Relaxed surfaces of Y5Ag2Bi (I4/mcm)

Miller indices refer to the conventional cell with roughly a = 8.2 Å, c = 13.2 Å. A slab's termination, or an adsorbate's site, needn't be the most stable one. Unless it was free, the lattice is the bulk crystal's, which may come from another functional.

A (001) slab (8 Ag, 4 Bi and 20 Y atoms), relaxed in r2SCAN with the first 16 atoms held:
32
Lattice="8.1639 0 0 0 8.1639 0 0 0 27.1028" pbc="T T F"
Y 0 0 10.948
Ag 2.98 1.102 10.948
Ag 7.062 2.98 10.948
Y 4.082 4.082 10.948
Ag 1.102 5.184 10.948
Ag 5.184 7.062 10.948
Y 5.338 1.256 12.856
Y 1.256 2.826 12.856
Y 6.908 5.338 12.856
Y 2.826 6.908 12.856
Bi 0 0 14.246
Bi 4.082 4.082 14.246
Y 2.826 1.256 15.636
Y 6.908 2.826 15.636
Y 1.256 5.338 15.636
Y 5.338 6.908 15.636
Bi 0 0 7.78
Bi 4.082 4.082 7.78
Y 5.499 1.417 9.018
Y 1.417 2.665 9.018
Y 6.747 5.499 9.018
Y 2.665 6.747 9.018
Y 0 0 17.492
Y 4.082 4.082 17.492
Ag 5.151 1.069 17.606
Ag 1.069 3.012 17.606
Ag 7.094 5.151 17.606
Ag 3.012 7.094 17.606
Y 2.714 1.368 19.332
Y 6.796 2.714 19.332
Y 1.368 5.45 19.332
Y 5.45 6.796 19.332

A (001) slab (16 Ag, 8 Bi and 40 Y atoms), relaxed in r2SCAN:
64
Lattice="8.1639 0 0 0 16.3278 0 0 0 28.4928" pbc="T T F"
Bi 4.055 12.31 7.771
Bi 8.137 16.264 7.771
Y 6.713 13.653 9.018
Y 2.631 14.92 9.018
Y 5.552 1.283 9.112
Y 1.299 2.546 9.079
Y 6.763 5.461 9.145
Y 2.681 6.785 9.145
Y 5.381 9.7 9.079
Y 1.47 10.963 9.112
Ag 1.047 5.116 10.814
Ag 5.129 7.13 10.814
Ag 3.054 1.057 10.889
Ag 7.068 3.039 10.889
Y 4.055 4.027 10.932
Y 8.137 8.219 10.932
Ag 2.987 9.207 10.889
Ag 7.136 11.189 10.889
Y 4.069 12.338 11.013
Ag 1.064 13.305 10.998
Ag 5.146 15.269 10.998
Y 8.151 16.236 11.013
Y 1.247 2.825 12.791
Y 6.874 5.392 12.805
Y 2.792 6.854 12.805
Y 5.329 9.42 12.791
Y 5.392 1.335 12.856
Y 1.31 10.911 12.856
Y 6.879 13.458 12.876
Y 2.797 15.115 12.876
Bi 0 0.041 14.246
Bi 4.082 4.124 14.246
Bi 0 8.122 14.246
Bi 4.082 12.205 14.246
Y 2.772 1.335 15.637
Y 6.854 10.911 15.637
Y 1.285 13.458 15.617
Y 5.367 15.115 15.617
Y 6.917 2.825 15.701
Y 1.29 5.392 15.688
Y 5.372 6.854 15.688
Y 2.835 9.42 15.701
Y 4.095 12.338 17.48
Ag 7.1 13.305 17.495
Ag 3.018 15.269 17.495
Y 0.013 16.236 17.48
Ag 5.11 1.057 17.603
Ag 1.095 3.039 17.604
Y 4.109 4.027 17.561
Y 0.027 8.219 17.561
Ag 5.177 9.207 17.604
Ag 1.028 11.189 17.603
Ag 7.117 5.116 17.679
Ag 3.035 7.13 17.679
Y 1.401 5.461 19.348
Y 5.482 6.785 19.348
Y 2.612 1.283 19.38
Y 6.864 2.546 19.414
Y 2.782 9.7 19.414
Y 6.694 10.963 19.38
Y 1.451 13.653 19.474
Y 5.533 14.92 19.474
Bi 4.109 12.31 20.722
Bi 0.027 16.264 20.722

A (114) slab (16 Ag, 8 Bi and 40 Y atoms), relaxed in r2SCAN with the first 26 atoms held:
64
Lattice="11.5455 0 0 5.7727 13.297 0 0 0 26.4293" pbc="T T F"
Ag 2.886 1.153 11.287
Y 8.659 4.995 11.289
Y 4.663 9.844 11.721
Y 12.655 9.844 11.721
Y 0 0 11.946
Y 5.773 0 11.946
Bi 5.773 6.649 11.946
Bi 11.545 6.649 11.946
Y 4.663 3.453 12.171
Y 12.655 3.453 12.171
Y 8.659 8.302 12.602
Ag 14.432 12.144 12.604
Y 8.659 1.91 13.052
Ag 7.1 10.791 13.378
Ag 10.218 10.791 13.378
Y 2.886 6.374 13.703
Ag 14.432 9.438 14.151
Y 8.659 13.28 14.153
Y 6.883 4.832 14.584
Y 10.436 4.832 14.584
Bi 5.773 1.636 14.809
Bi 11.545 1.636 14.809
Y 5.773 8.285 14.809
Y 11.545 8.285 14.809
Y 12.655 11.737 15.034
Y 16.208 11.737 15.034
Ag 4.3 7.332 7.701
Ag 13.018 7.332 7.701
Y 8.659 3.275 8.128
Ag 8.659 6.215 8.578
Y 14.432 9.916 8.645
Y 0.917 1.422 9.005
Y 4.856 1.422 9.005
Bi 5.684 11.59 9.01
Bi 11.634 11.59 9.01
Y 5.684 5.012 9.1
Y 11.634 5.012 9.1
Y 6.727 8.457 9.313
Y 10.591 8.457 9.313
Ag 2.886 3.752 9.676
Y 14.432 13.241 9.85
Y 14.432 6.903 10.261
Ag 7.117 2.507 10.479
Ag 10.201 2.507 10.479
Y 8.659 11.439 10.698
Y 2.886 3.218 15.492
Ag 8.659 7.157 15.568
Y 8.659 10.157 16.042
Ag 4.429 5.735 16.256
Ag 12.889 5.735 16.256
Y 8.659 1.403 16.354
Y 14.432 8.347 16.923
Ag 8.659 4.52 17.095
Y 6.759 13.123 17.379
Y 10.559 13.123 17.379
Bi 5.654 10.017 17.749
Bi 11.664 10.017 17.749
Y 5.955 3.193 17.751
Y 11.364 3.193 17.751
Y 6.644 6.837 17.766
Y 10.674 6.837 17.766
Y 14.432 11.824 18.058
Ag 2.886 2.023 18.207
Y 2.886 4.926 18.589

A (100) slab (12 Ag, 6 Bi and 30 Y atoms), relaxed in r2SCAN:
48
Lattice="8.1639 0 0 0 13.1928 0 0 0 25.9761" pbc="T T F"
Ag 4.988 0 7.944
Y 2.696 2.005 7.931
Y 5.468 4.591 7.931
Ag 3.176 6.596 7.944
Y 5.468 8.601 7.931
Y 2.696 11.188 7.931
Y 7.929 0 8.664
Y 0.235 6.596 8.664
Bi 0 3.298 8.912
Bi 0 9.895 8.912
Ag 2.845 0 10.024
Ag 5.319 6.596 10.024
Y 5.297 1.899 10.246
Y 2.867 4.698 10.246
Y 2.867 8.495 10.246
Y 5.297 11.294 10.246
Y 1.224 1.888 11.688
Y 6.94 4.709 11.688
Y 6.94 8.484 11.688
Y 1.224 11.305 11.688
Ag 7.031 0 11.857
Ag 1.133 6.596 11.857
Y 4.082 0 12.988
Bi 4.082 3.298 12.988
Y 4.082 6.596 12.988
Bi 4.082 9.895 12.988
Ag 1.133 0 14.119
Ag 7.031 6.596 14.119
Y 6.94 1.888 14.288
Y 1.224 4.709 14.288
Y 1.224 8.484 14.288
Y 6.94 11.305 14.288
Y 2.867 1.899 15.731
Y 5.297 4.698 15.731
Y 5.297 8.495 15.731
Y 2.867 11.294 15.731
Ag 5.319 0 15.953
Ag 2.845 6.596 15.953
Bi 0 3.298 17.064
Bi 0 9.895 17.064
Y 0.235 0 17.312
Y 7.929 6.596 17.312
Ag 3.176 0 18.032
Y 5.468 2.005 18.045
Y 2.696 4.591 18.045
Ag 4.988 6.596 18.032
Y 2.696 8.601 18.045
Y 5.468 11.188 18.045

A (102) slab (16 Ag, 8 Bi and 40 Y atoms), relaxed in r2SCAN:
64
Lattice="8.1639 0 0 0 20.9916 0 0 0 24.3858" pbc="T T F"
Ag 2.785 4.734 7.728
Ag 5.379 15.23 7.728
Y 2.803 1.67 7.877
Y 5.361 12.166 7.877
Y 1.295 7.441 8.264
Bi 4 9.29 8.329
Y 6.869 17.936 8.264
Bi 4.164 19.786 8.329
Y 7.989 4.152 8.365
Y 0.175 14.648 8.365
Y 6.771 0.694 8.716
Y 1.393 11.19 8.716
Ag 5.122 3.29 8.944
Ag 3.042 13.786 8.944
Y 5.188 6.352 9.012
Y 2.976 16.848 9.012
Ag 1.021 1.809 10.132
Ag 7.143 12.305 10.132
Y 6.837 9.265 10.167
Y 1.327 19.76 10.167
Y 2.768 4.363 10.581
Y 5.396 14.859 10.581
Bi 8.136 6.18 10.932
Bi 0.028 16.676 10.932
Y 4.09 0.948 10.973
Y 4.074 11.444 10.973
Y 2.843 8.05 11.273
Y 5.321 18.546 11.273
Ag 7.055 0.095 11.585
Y 6.87 3.132 11.583
Ag 1.109 10.591 11.585
Y 1.294 13.628 11.583
Y 5.375 6.13 12.803
Ag 5.191 9.167 12.8
Y 2.788 16.626 12.803
Ag 2.973 19.663 12.8
Y 1.239 1.212 13.112
Y 6.925 11.708 13.112
Y 8.156 8.314 13.413
Y 0.008 18.81 13.413
Bi 4.11 3.082 13.454
Bi 4.054 13.578 13.454
Y 1.314 4.899 13.804
Y 6.85 15.395 13.804
Y 2.755 10.493 14.219
Y 5.409 20.989 14.219
Ag 3.061 7.453 14.253
Ag 5.103 17.949 14.253
Y 7.058 2.91 15.374
Ag 7.124 5.972 15.442
Y 1.106 13.406 15.374
Ag 1.04 16.468 15.442
Y 5.475 8.568 15.67
Y 2.689 19.064 15.67
Y 4.257 5.11 16.021
Y 3.907 15.606 16.021
Y 2.787 1.822 16.122
Bi 8.082 10.468 16.057
Y 5.377 12.317 16.122
Bi 0.082 20.963 16.057
Y 1.279 7.592 16.509
Y 6.885 18.088 16.509
Ag 1.297 4.528 16.658
Ag 6.867 15.024 16.658
